Relaxed structures: Hf2Zr2Co2In5

One point defect at a time was put into Hf2Zr2Co2In5: Zr vacancy; Co-on-In antisite (next to 1 Co, 4 Hf, 5 In and 2 Zr); In-on-Hf antisite. The perfect cell has 33 atoms. Its lattice was held, and the atoms relaxed.

Hf2Zr2Co2In5 (P2/m), relaxed in r2SCAN+rVV10:
{"group": "P2/m", "cell": {"a": 7.465, "b": 3.247, "c": 8.998, "beta": 94.49}, "sites": [["Co", "2n", 0.4228, 0.5, 0.366], ["Hf", "2m", 0.303, 0, 0.5587], ["In", "1b", 0, 0.5, 0], ["In", "2n", 0.0388, 0.5, 0.334], ["In", "2n", 0.3412, 0.5, 0.8562], ["Zr", "2m", 0.317, 0, 0.1574]]}

A neutral Zr vacancy in Hf2Zr2Co2In5 (P2/m), 33-atom cell, relaxed in r2SCAN:
32
Lattice="-7.5006 0 -0.003 0.7141 0 -9.0007 0 -9.7855 0" pbc="T T T"
In -6.776 -8.132 -8.977
In -6.776 -1.654 -8.977
In -2.093 -8.292 -7.763
In -2.093 -1.493 -7.763
In -1.981 -4.893 -7.744
Zr -4.535 -6.567 -7.535
Zr -4.535 -3.219 -7.535
In -6.644 -8.23 -6.013
In -6.755 -4.893 -5.988
In -6.644 -1.555 -6.013
Co -3.837 -8.251 -5.652
Co -3.884 -4.893 -5.742
Co -3.837 -1.535 -5.652
Hf -1.91 -6.541 -5.1
Hf -1.91 -3.245 -5.1
Hf -1.828 0 -4.992
Hf -4.899 -6.547 -4.012
Hf -4.899 -3.239 -4.012
Hf -4.863 0 -3.869
Co -2.885 -8.069 -3.281
Co -2.928 -4.893 -3.319
Co -2.885 -1.717 -3.281
In -0.028 -8.118 -3.012
In -0.084 -4.893 -3.024
In -0.028 -1.668 -3.012
Zr -2.208 0 -1.526
Zr -2.287 -6.52 -1.405
Zr -2.287 -3.265 -1.405
In -4.852 -4.893 -1.301
In -4.836 -8.177 -1.238
In -4.836 -1.608 -1.238
In -7.498 -4.893 -0.007

A neutral Zr vacancy in Hf2Zr2Co2In5 (P2/m), 33-atom cell, relaxed in PBEsol:
32
Lattice="-7.435 0 -0.0003 0.7111 0 -8.9285 0 -9.7131 0" pbc="T T T"
In -6.712 -8.081 -8.9
In -6.712 -1.633 -8.9
In -2.063 -8.227 -7.706
In -1.962 -4.857 -7.691
In -2.063 -1.486 -7.706
Zr -4.49 -6.524 -7.462
Zr -4.49 -3.189 -7.462
In -6.592 -8.169 -5.963
In -6.592 -1.545 -5.963
In -6.694 -4.857 -5.941
Co -3.844 -4.857 -5.687
Co -3.813 -8.212 -5.617
Co -3.813 -1.501 -5.617
Hf -1.885 -6.494 -5.063
Hf -1.885 -3.219 -5.063
Hf -1.8 0 -4.962
Hf -4.864 -6.5 -3.972
Hf -4.864 -3.213 -3.972
Hf -4.844 0 -3.829
Co -2.865 -8.025 -3.262
Co -2.897 -4.857 -3.288
Co -2.865 -1.689 -3.262
In -0.027 -8.058 -2.983
In -0.078 -4.857 -2.997
In -0.027 -1.655 -2.983
Zr -2.185 0 -1.511
Zr -2.259 -6.472 -1.401
Zr -2.259 -3.241 -1.401
In -4.804 -4.857 -1.278
In -4.788 -8.118 -1.216
In -4.788 -1.596 -1.216
In -7.427 -4.857 -0.001

A neutral Zr vacancy in Hf2Zr2Co2In5 (P2/m), 33-atom cell, relaxed in r2SCAN+rVV10:
32
Lattice="-7.4648 0 -0.004 0.7096 0 -8.9699 0 -9.7397 0" pbc="T T T"
In -6.742 -8.105 -8.945
In -6.742 -1.635 -8.945
In -2.075 -8.252 -7.736
In -1.968 -4.87 -7.716
In -2.075 -1.487 -7.736
Zr -4.512 -6.54 -7.513
Zr -4.512 -3.2 -7.513
In -6.619 -8.191 -5.994
In -6.724 -4.87 -5.971
In -6.619 -1.548 -5.994
Co -3.867 -4.87 -5.723
Co -3.826 -8.226 -5.64
Co -3.826 -1.514 -5.64
Hf -1.894 -6.511 -5.084
Hf -1.894 -3.229 -5.084
Hf -1.811 0 -4.977
Hf -4.884 -6.516 -3.998
Hf -4.884 -3.223 -3.998
Hf -4.855 0 -3.854
Co -2.874 -8.035 -3.274
Co -2.912 -4.87 -3.307
Co -2.874 -1.705 -3.274
In -0.028 -8.078 -2.998
In -0.082 -4.87 -3.011
In -0.028 -1.662 -2.998
Zr -2.197 0 -1.516
Zr -2.276 -6.49 -1.397
Zr -2.276 -3.25 -1.397
In -4.833 -4.87 -1.298
In -4.815 -8.141 -1.234
In -4.815 -1.599 -1.234
In -7.46 -4.87 -0.007

A neutral Co-on-In antisite (next to 1 Co, 4 Hf, 5 In and 2 Zr) in Hf2Zr2Co2In5 (P2/m), 33-atom cell, spin-polarized, relaxed in r2SCAN (doubtful):
33
Lattice="-7.5006 0 -0.003 0.7141 0 -9.0007 0 -9.7855 0" pbc="T T T"
In 0.689 -8.155 -8.866
In -1.978 -4.905 -7.722
In -1.978 -1.619 -7.722
Zr -4.56 -9.75 -7.567
In -1.893 -8.155 -7.649
Zr -4.56 -6.559 -7.567
Zr -4.547 -3.262 -7.609
In -6.736 -4.994 -6.011
In -6.736 -1.53 -6.011
Co -6.567 -8.155 -5.919
Co -3.8 -8.155 -5.717
Co -3.859 -4.887 -5.71
Co -3.859 -1.637 -5.71
Hf -1.852 -3.262 -5.051
Hf -1.809 -9.771 -5.034
Hf -1.809 -6.539 -5.034
Hf -4.982 -9.731 -4.05
Hf -4.982 -6.578 -4.05
Hf -4.934 -3.262 -3.967
Co -2.922 -8.155 -3.297
Co -2.931 -4.895 -3.306
Co -2.931 -1.629 -3.306
In -0.045 -8.155 -3.058
In -0.067 -4.881 -2.999
In -0.067 -1.642 -2.999
Zr -2.259 -9.775 -1.399
Zr -2.259 -6.535 -1.399
Zr -2.283 -3.262 -1.4
In -4.86 -8.155 -1.305
In -4.845 -4.924 -1.311
In -4.845 -1.599 -1.311
In -0.008 -4.882 -0.001
In -0.008 -1.641 -0.001

A neutral Co-on-In antisite (next to 1 Co, 4 Hf, 5 In and 2 Zr) in Hf2Zr2Co2In5 (P2/m), 33-atom cell, spin-polarized, relaxed in PBEsol:
33
Lattice="-7.435 0 -0.0003 0.7111 0 -8.9285 0 -9.7131 0" pbc="T T T"
In 0.69 -8.094 -8.756
In -1.976 -4.851 -7.687
In -1.976 -1.624 -7.687
In -1.883 -8.094 -7.631
Zr -4.537 -3.238 -7.512
Zr -4.518 -9.672 -7.443
Zr -4.518 -6.517 -7.443
In -6.7 -5.058 -5.961
In -6.7 -1.418 -5.961
Co -6.35 -8.094 -5.757
Co -3.705 -8.094 -5.69
Co -3.841 -4.821 -5.663
Co -3.841 -1.654 -5.663
Hf -1.832 -9.707 -5.004
Hf -1.832 -6.481 -5.004
Hf -1.842 -3.238 -4.986
Hf -4.928 -9.649 -4.028
Hf -4.928 -6.539 -4.028
Hf -4.891 -3.238 -3.936
Co -2.891 -8.094 -3.272
Co -2.904 -4.863 -3.275
Co -2.904 -1.613 -3.275
In -0.032 -8.094 -3.095
In -0.058 -4.846 -2.975
In -0.058 -1.629 -2.975
Zr -2.238 -9.702 -1.436
Zr -2.238 -6.487 -1.436
Zr -2.262 -3.238 -1.438
In -4.832 -8.094 -1.277
In -4.799 -4.891 -1.279
In -4.799 -1.584 -1.279
In -0.014 -4.858 -0.004
In -0.014 -1.617 -0.004

A neutral Co-on-In antisite (next to 1 Co, 4 Hf, 5 In and 2 Zr) in Hf2Zr2Co2In5 (P2/m), 33-atom cell, spin-polarized, relaxed in r2SCAN+rVV10 (doubtful):
33
Lattice="-7.4648 0 -0.004 0.7096 0 -8.9699 0 -9.7397 0" pbc="T T T"
In 0.693 -8.116 -8.84
In -1.957 -4.879 -7.688
In -1.957 -1.614 -7.688
In -1.87 -8.116 -7.618
Zr -4.521 -3.247 -7.591
Zr -4.522 -9.709 -7.548
Zr -4.522 -6.524 -7.548
In -6.708 -4.967 -5.996
In -6.708 -1.526 -5.996
Co -6.57 -8.116 -5.88
Co -3.801 -8.116 -5.703
Co -3.849 -4.858 -5.693
Co -3.849 -1.635 -5.693
Hf -1.803 -9.718 -5.017
Hf -1.803 -6.515 -5.017
Hf -1.842 -3.247 -5.028
Hf -4.965 -9.687 -4.042
Hf -4.965 -6.545 -4.042
Hf -4.915 -3.247 -3.959
Co -2.909 -8.116 -3.281
Co -2.91 -4.876 -3.291
Co -2.91 -1.617 -3.291
In -0.051 -8.116 -3.037
In -0.065 -4.86 -2.991
In -0.065 -1.633 -2.991
Zr -2.25 -9.729 -1.388
Zr -2.25 -6.503 -1.388
Zr -2.271 -3.247 -1.392
In -4.841 -8.116 -1.307
In -4.827 -4.899 -1.313
In -4.827 -1.594 -1.313
In -0.005 -4.86 -0.004
In -0.005 -1.633 -0.004

A neutral In-on-Hf antisite in Hf2Zr2Co2In5 (P2/m), 33-atom cell, relaxed in r2SCAN:
33
Lattice="-7.5006 0 -0.003 0.7141 0 -9.0007 0 -9.7855 0" pbc="T T T"
In -6.778 -4.893 -8.993
In -1.951 -8.162 -7.72
In -1.947 -4.893 -7.7
In -1.951 -1.623 -7.72
Zr -4.518 -6.513 -7.587
Zr -4.518 -3.273 -7.587
Zr -4.519 0 -7.551
In -6.748 -8.166 -6.012
In -6.721 -4.893 -5.998
In -6.748 -1.62 -6.012
Co -3.851 -8.066 -5.736
Co -3.886 -4.893 -5.697
Co -3.851 -1.72 -5.736
Hf -1.868 -6.522 -5.039
Hf -1.868 -3.264 -5.039
Hf -1.985 0 -5.026
Hf -4.934 -6.527 -3.96
Hf -4.934 -3.258 -3.96
In -4.844 0 -3.938
Co -2.896 -8.014 -3.28
Co -2.945 -4.893 -3.29
Co -2.896 -1.772 -3.28
In -0.087 -8.151 -3.037
In -0.068 -4.893 -2.991
In -0.087 -1.634 -3.037
Zr -2.255 0 -1.49
Zr -2.257 -6.499 -1.383
Zr -2.257 -3.287 -1.383
In -4.8 -8.135 -1.256
In -4.838 -4.893 -1.29
In -4.8 -1.65 -1.256
In -7.488 -8.182 -0.04
In -7.488 -1.603 -0.04

A neutral In-on-Hf antisite in Hf2Zr2Co2In5 (P2/m), 33-atom cell, relaxed in PBEsol:
33
Lattice="-7.435 0 -0.0003 0.7111 0 -8.9285 0 -9.7131 0" pbc="T T T"
In -6.715 -4.857 -8.917
In -1.931 -8.1 -7.664
In -1.931 -1.613 -7.664
In -1.929 -4.857 -7.645
Zr -4.479 -6.465 -7.524
Zr -4.479 -3.248 -7.524
Zr -4.48 0 -7.497
In -6.688 -8.102 -5.966
In -6.688 -1.611 -5.966
In -6.66 -4.857 -5.949
Co -3.817 -8.019 -5.69
Co -3.848 -4.857 -5.65
Co -3.817 -1.694 -5.69
Hf -1.843 -6.477 -5.001
Hf -1.843 -3.237 -5.001
Hf -1.956 0 -4.993
Hf -4.895 -6.479 -3.921
Hf -4.895 -3.234 -3.921
In -4.827 0 -3.9
Co -2.87 -7.973 -3.251
Co -2.919 -4.857 -3.264
Co -2.87 -1.74 -3.251
In -0.084 -8.09 -3.008
In -0.065 -4.857 -2.965
In -0.084 -1.623 -3.008
Zr -2.229 0 -1.465
Zr -2.231 -6.451 -1.375
Zr -2.231 -3.262 -1.375
In -4.791 -4.857 -1.27
In -4.756 -8.075 -1.238
In -4.756 -1.638 -1.238
In -7.422 -8.118 -0.035
In -7.422 -1.595 -0.035

A neutral In-on-Hf antisite in Hf2Zr2Co2In5 (P2/m), 33-atom cell, relaxed in r2SCAN+rVV10:
33
Lattice="-7.4648 0 -0.004 0.7096 0 -8.9699 0 -9.7397 0" pbc="T T T"
In -6.747 -4.87 -8.963
In -1.937 -8.125 -7.691
In -1.932 -4.87 -7.669
In -1.937 -1.615 -7.691
Zr -4.495 -6.483 -7.569
Zr -4.495 -3.257 -7.569
Zr -4.497 0 -7.535
In -6.717 -8.129 -5.994
In -6.69 -4.87 -5.981
In -6.717 -1.611 -5.994
Co -3.835 -8.032 -5.718
Co -3.868 -4.87 -5.679
Co -3.835 -1.708 -5.718
Hf -1.851 -6.492 -5.022
Hf -1.851 -3.248 -5.022
Hf -1.968 0 -5.009
Hf -4.919 -6.498 -3.948
Hf -4.919 -3.242 -3.948
In -4.829 0 -3.924
Co -2.883 -7.979 -3.268
Co -2.931 -4.87 -3.279
Co -2.883 -1.761 -3.268
In -0.084 -8.114 -3.023
In -0.067 -4.87 -2.979
In -0.084 -1.626 -3.023
Zr -2.247 0 -1.477
Zr -2.249 -6.469 -1.372
Zr -2.249 -3.271 -1.372
In -4.786 -8.097 -1.258
In -4.822 -4.87 -1.292
In -4.786 -1.642 -1.258
In -7.453 -8.142 -0.039
In -7.453 -1.597 -0.039
